Relaxed crystal structures

Ti6Pt2B (P-62m), relaxed in PBE:
{"group": "P-62m", "cell": {"a": 7.025, "c": 3.264}, "sites": [["Ti", "3f", 0.3969, 0, 0], ["Ti", "3g", 0.7654, 0, 0.5], ["B", "1a", 0, 0, 0], ["Pt", "2d", "1/3", "2/3", 0.5]]}

Tc2Pt (P-62m), relaxed in PBE:
{"group": "P-62m", "cell": {"a": 4.794, "c": 4.415}, "sites": [["Tc", "3g", 0.334, 0, 0.5], ["Tc", "1a", 0, 0, 0], ["Pt", "2c", "1/3", "2/3", 0]]}

ReRu3Pt2 (P-62m), relaxed in PBE:
{"group": "P-62m", "cell": {"a": 4.779, "c": 4.39}, "sites": [["Ru", "3g", 0.3285, 0, 0.5], ["Re", "1a", 0, 0, 0], ["Pt", "2c", "1/3", "2/3", 0]]}
